Monoclinic Hf2Fe3Ni4 from first principles

This crystal was built from Hf2Co3Ni4 (C2/m; itself a constructed crystal) by replacing Co by Fe.

Method
Structure relaxed by PBEsol in the program VASP. Also run on that structure: r2SCAN (VASP). Relaxed separately: the machine-learned potential PET-OMat-S.

Computing times, on virtual CPUs of a shared Intel Xeon server
Method | k-points | One run
PBEsol (VASP) | 9×9×6 | 3.6 min on 16 CPUs
r2SCAN (VASP) | 9×9×6 | 13 min on 16 CPUs
PET-OMat-S | n/a | under 1 s on 1 CPU
One run is the wall time to compute the 9-atom cell from scratch, at fixed geometry with those k-points, plus any analysis of its bands, orbitals and charges, which differs between methods.

The density of states is a broadened average over interpolated bands, and can be 20% or more from the value at the Fermi level itself. The spins were started parallel, and another order may lie lower.

Structure
The crystal is monoclinic (C2/m). Its primitive cell in fractional coordinates:
a, b, c = 4.63, 4.63, 6.26 Å; α, β, γ = 97.74°, 97.74°, 120.63°
Fe 0 0 0
Fe 0 0.5 0
Fe 0.5 0 0
Ni 0.9605 0.2921 0.3443
Ni 0.0395 0.7079 0.6557
Ni 0.7079 0.0395 0.6557
Ni 0.2921 0.9605 0.3443
Hf 0.3943 0.3943 0.7287
Hf 0.6057 0.6057 0.2713

Properties
Property | Method and value
Formation energy (eV/atom) | PBEsol gives −0.381, PET-OMat-S gives −0.373
Spin moment per atom (μB) | PBEsol gives 0.48, r2SCAN gives 0.79
Volume per atom (Å³) | PBEsol gives 12.35, PET-OMat-S gives 12.81
Bulk modulus (GPa) | PET-OMat-S gives 150
Density of states at E_F (states/eV per atom) | PBEsol gives 1.03, r2SCAN gives 0.86

It has no band gap in PBEsol, and the states at the Fermi level are mainly Fe d and Ni d.

Stability
At 0 K, PET-OMat-S finds no imaginary vibration in a supercell of 72 atoms.